Relaxed structures: P21/c Pt5Se4(001) on Pmmn Ag3Sn(100)

4 cells of Pt5Se4(001) on 4 of Ag3Sn(100), with [1-10] along [01-1]; the film is strained by +3.4% and −1.7% in the plane and −0.7% along its normal. The learned potential PET-MAD placed the film on the substrate, for up to three pairs of terminations. DFT then relaxed up to 6 Å on each side of the interface, with the rest of the substrate held and the rest of the film rigid, and the same atoms of each slab alone.

The interface (60 Ag, 60 Pt, 48 Se and 20 Sn atoms), relaxed in r2SCAN+rVV10:
188
Lattice="5.1652 6.0215 0 -10.3303 12.0431 0 0 0 40.32" pbc="T T F"
Sn -4.267 6.025 7.004
Sn 0.898 6.025 7.004
Sn -9.432 12.046 7.004
Sn -4.267 12.046 7.004
Ag 0.903 3.01 7.245
Ag -4.262 9.031 7.245
Ag 0.903 9.031 7.245
Ag -4.262 15.053 7.245
Ag -1.718 4.535 7.261
Ag 3.447 4.535 7.261
Ag -1.718 7.51 7.26
Ag 3.447 7.51 7.26
Ag -6.883 10.557 7.261
Ag -1.718 10.557 7.261
Ag -6.883 13.531 7.26
Ag -1.718 13.531 7.26
Sn -0.892 3.013 9.62
Ag -3.458 4.561 9.601
Ag 1.707 4.561 9.601
Ag -0.854 6.023 9.608
Ag 4.311 6.023 9.608
Ag -3.455 7.484 9.601
Ag 1.71 7.484 9.601
Sn -6.057 9.035 9.62
Sn -0.892 9.035 9.62
Ag -8.623 10.582 9.601
Ag -3.458 10.582 9.601
Ag -6.019 12.044 9.608
Ag -0.854 12.044 9.608
Ag -8.62 13.506 9.601
Ag -3.455 13.506 9.601
Sn -6.057 15.056 9.62
Ag 0.894 3.011 12.009
Ag -1.74 4.516 12.009
Ag 3.425 4.516 12.009
Sn -4.296 6.021 12.009
Sn 0.869 6.022 12.009
Ag -1.74 7.527 12.009
Ag 3.425 7.528 12.009
Ag -4.271 9.032 12.009
Ag 0.894 9.032 12.009
Ag -6.905 10.537 12.009
Ag -1.74 10.537 12.009
Sn -9.462 12.043 12.009
Sn -4.296 12.043 12.009
Ag -6.905 13.549 12.009
Ag -1.74 13.549 12.009
Ag -4.271 15.054 12.009
Ag -8.634 13.563 14.331
Sn -0.903 3.024 14.424
Ag 1.727 4.537 14.429
Ag -3.454 4.554 14.427
Ag -0.892 6.012 14.41
Ag 4.281 6.036 14.363
Ag -3.422 7.46 14.409
Ag 1.706 7.482 14.4
Sn -6.05 9.032 14.416
Sn -0.92 9.061 14.437
Ag -8.536 10.59 14.389
Ag -3.437 10.607 14.398
Ag -6.031 12.035 14.433
Ag -3.453 13.532 14.429
Sn -6.01 15.057 14.363
Ag -0.879 12.072 14.459
Ag -4.227 9.049 16.608
Ag -7.024 13.643 16.642
Ag 3.565 4.493 16.708
Ag 3.36 7.528 16.744
Ag 0.827 8.996 16.685
Sn -9.399 12.067 16.744
Ag -4.207 15.166 16.695
Ag 0.826 2.993 16.781
Ag -1.737 4.455 16.788
Ag -1.755 7.484 16.784
Ag -1.745 10.597 16.802
Ag -1.807 13.587 16.834
Sn 0.931 5.954 16.919
Ag -6.765 10.474 16.855
Sn -4.422 12.217 17.034
Sn -4.377 6.075 17.089
Pt -3.609 4.207 19.084
Pt 2.755 5.637 19.082
Pt -5.018 8.45 19.141
Pt -6.171 13.028 19.148
Se -3.379 10.256 19.224
Se -0.827 1.454 19.256
Se -1.979 5.997 19.284
Se -4.693 14.943 19.289
Se 1.308 3.697 19.432
Se 0.012 8.342 19.392
Se -7.743 11.191 19.452
Se -1.469 12.713 19.509
Pt -6.052 16.416 20.835
Pt -2.129 2.874 20.855
Pt -0.34 4.857 20.917
Pt 1.315 6.925 20.937
Pt -3.401 7.306 20.905
Pt -1.661 9.348 20.918
Pt -4.66 11.761 20.864
Pt -9.411 12.369 20.913
Pt -7.67 14.358 20.949
Pt -6.42 9.822 20.989
Pt 0.001 11.386 20.982
Pt -3.036 13.893 20.988
Se -0.453 1.779 22.415
Se 2.673 5.44 22.394
Se -1.717 6.298 22.441
Se -5.047 8.383 22.44
Se 1.411 9.949 22.407
Se -3.03 10.775 22.442
Se -6.292 12.899 22.402
Se -4.394 15.379 22.45
Pt 1.12 3.592 22.75
Pt -0.171 8.135 22.773
Pt -7.928 11.128 22.765
Pt -1.504 12.622 22.795
Pt -2.75 5.104 24.463
Pt 3.706 6.61 24.463
Pt -4.042 9.62 24.463
Pt -5.333 14.136 24.463
Se -0.451 4.205 24.754
Se -5.04 5.983 24.81
Se 1.417 7.489 24.81
Se -1.742 8.721 24.754
Se -6.331 10.499 24.81
Se -9.49 11.732 24.754
Se -3.033 13.237 24.754
Se -7.622 15.015 24.81
Pt -0.811 2.33 26.341
Pt -2.102 6.847 26.341
Pt -3.394 11.363 26.341
Pt -4.685 15.879 26.341
Pt 3.083 4.832 26.354
Pt 0.527 5.823 26.368
Pt -4.665 7.842 26.354
Pt -7.221 8.834 26.368
Pt 1.791 9.348 26.354
Pt -0.765 10.339 26.368
Pt -5.956 12.358 26.354
Pt -8.512 13.35 26.368
Se -2.999 5.179 27.896
Se 3.458 6.684 27.896
Se -4.29 9.695 27.896
Se -5.581 14.211 27.896
Se 0.159 3.947 27.957
Se -1.132 8.463 27.957
Se -8.88 11.474 27.957
Se -2.423 12.979 27.957
Pt 2.462 3.051 28.248
Pt 1.171 7.567 28.248
Pt -6.577 10.578 28.248
Pt -0.12 12.083 28.248
Pt -1.4 4.548 29.916
Pt 5.057 6.053 29.916
Pt -2.691 9.064 29.916
Pt -3.982 13.58 29.916
Se 1.419 1.87 30.256
Se 3.451 4.268 30.279
Se 0.128 6.386 30.256
Se -4.296 7.279 30.279
Se 2.16 8.784 30.279
Se -7.62 9.397 30.256
Se -1.163 10.902 30.256
Se -5.588 11.795 30.279
Pt -2.861 5.791 31.719
Pt 3.595 7.296 31.719
Pt -4.152 10.307 31.719
Pt -5.444 14.823 31.719
Pt 0.089 3.324 31.793
Pt 1.775 5.397 31.776
Pt -1.202 7.84 31.793
Pt -5.973 8.407 31.776
Pt 0.484 9.913 31.776
Pt -8.95 10.85 31.793
Pt -2.494 12.356 31.793
Pt -7.264 12.923 31.776
Se -1.55 4.42 33.288
Se 4.907 5.925 33.288
Se -2.841 8.936 33.288
Se -4.132 13.452 33.288
Se 1.782 2.282 33.414
Pt 3.34 4.096 33.391
Se 0.491 6.798 33.414
Pt -4.408 7.107 33.391
Pt 2.049 8.612 33.391
Se -7.257 9.809 33.414
Se -0.801 11.314 33.414
Pt -5.699 11.623 33.391

The strained slab of P21/c Pt5Se4(001) alone (60 Pt and 48 Se atoms), relaxed in r2SCAN+rVV10:
108
Lattice="5.1652 6.0215 0 -10.3303 12.0431 0 0 0 28" pbc="T T F"
Se -0.791 1.402 6.886
Pt 2.833 5.594 6.938
Se -2.082 5.918 6.886
Pt -4.915 8.605 6.938
Pt 1.542 10.111 6.938
Se -3.374 10.434 6.886
Pt -6.206 13.121 6.938
Se -4.665 14.95 6.886
Se 1.277 3.756 7.032
Se -0.014 8.272 7.032
Se -7.762 11.283 7.032
Se -1.305 12.788 7.032
Pt -0.383 4.858 8.539
Pt -1.675 9.374 8.539
Pt -9.423 12.385 8.539
Pt -2.966 13.89 8.539
Pt -2.082 2.801 8.552
Pt 1.299 6.901 8.623
Pt -3.373 7.317 8.552
Pt -6.449 9.912 8.624
Pt 0.007 11.418 8.623
Pt -4.664 11.834 8.552
Pt -7.74 14.428 8.623
Pt -5.955 16.35 8.552
Se -0.442 1.787 10.07
Se 2.696 5.424 10.089
Se -1.733 6.303 10.07
Se -5.052 8.434 10.089
Se 1.404 9.94 10.089
Se -3.025 10.819 10.07
Se -6.343 12.95 10.089
Se -4.316 15.335 10.07
Pt 1.088 3.629 10.408
Pt -0.203 8.146 10.408
Pt -7.951 11.156 10.408
Pt -1.495 12.662 10.408
Pt -2.757 5.126 12.108
Pt 3.7 6.632 12.108
Pt -4.048 9.643 12.108
Pt -5.339 14.159 12.108
Se -0.458 4.227 12.4
Se -1.749 8.743 12.4
Se -9.497 11.754 12.4
Se -3.04 13.259 12.4
Se -5.046 6.005 12.456
Se 1.41 7.511 12.456
Se -6.338 10.521 12.456
Se -7.629 15.038 12.456
Pt -0.818 2.353 13.987
Pt 3.076 4.854 14
Pt 0.52 5.845 14.013
Pt -2.109 6.869 13.987
Pt -4.672 7.865 14
Pt -7.228 8.856 14.013
Pt 1.785 9.37 14
Pt -0.771 10.361 14.013
Pt -3.4 11.385 13.987
Pt -5.963 12.381 14
Pt -8.519 13.372 14.013
Pt -4.692 15.901 13.987
Se -3.005 5.201 15.542
Se 3.451 6.706 15.542
Se -4.297 9.717 15.542
Se -5.588 14.233 15.542
Se 0.153 3.969 15.603
Se -1.139 8.485 15.603
Se -8.887 11.496 15.603
Se -2.43 13.001 15.603
Pt 2.456 3.073 15.894
Pt 1.164 7.589 15.894
Pt -6.583 10.6 15.894
Pt -0.127 12.105 15.894
Pt -1.406 4.57 17.561
Pt 5.05 6.075 17.561
Pt -2.698 9.086 17.561
Pt -3.989 13.602 17.561
Se 1.412 1.892 17.901
Se 3.445 4.29 17.924
Se 0.121 6.408 17.901
Se -4.303 7.301 17.924
Se 2.153 8.807 17.924
Se -7.627 9.419 17.901
Se -1.17 10.924 17.901
Se -5.594 11.817 17.924
Pt 0.082 3.346 19.438
Pt 1.768 5.419 19.421
Pt -2.868 5.813 19.365
Pt 3.589 7.318 19.365
Pt -1.209 7.862 19.438
Pt -5.98 8.429 19.421
Pt 0.477 9.935 19.421
Pt -4.159 10.329 19.365
Pt -8.957 10.873 19.438
Pt -2.5 12.378 19.438
Pt -7.271 12.946 19.421
Pt -5.45 14.845 19.365
Se -1.556 4.442 20.934
Se 4.9 5.948 20.934
Se -2.848 8.958 20.934
Se -4.139 13.475 20.934
Pt 3.333 4.118 21.036
Pt -4.414 7.129 21.036
Pt 2.042 8.634 21.036
Pt -5.706 11.645 21.036
Se 1.775 2.304 21.059
Se 0.484 6.82 21.059
Se -7.264 9.831 21.059
Se -0.807 11.336 21.059
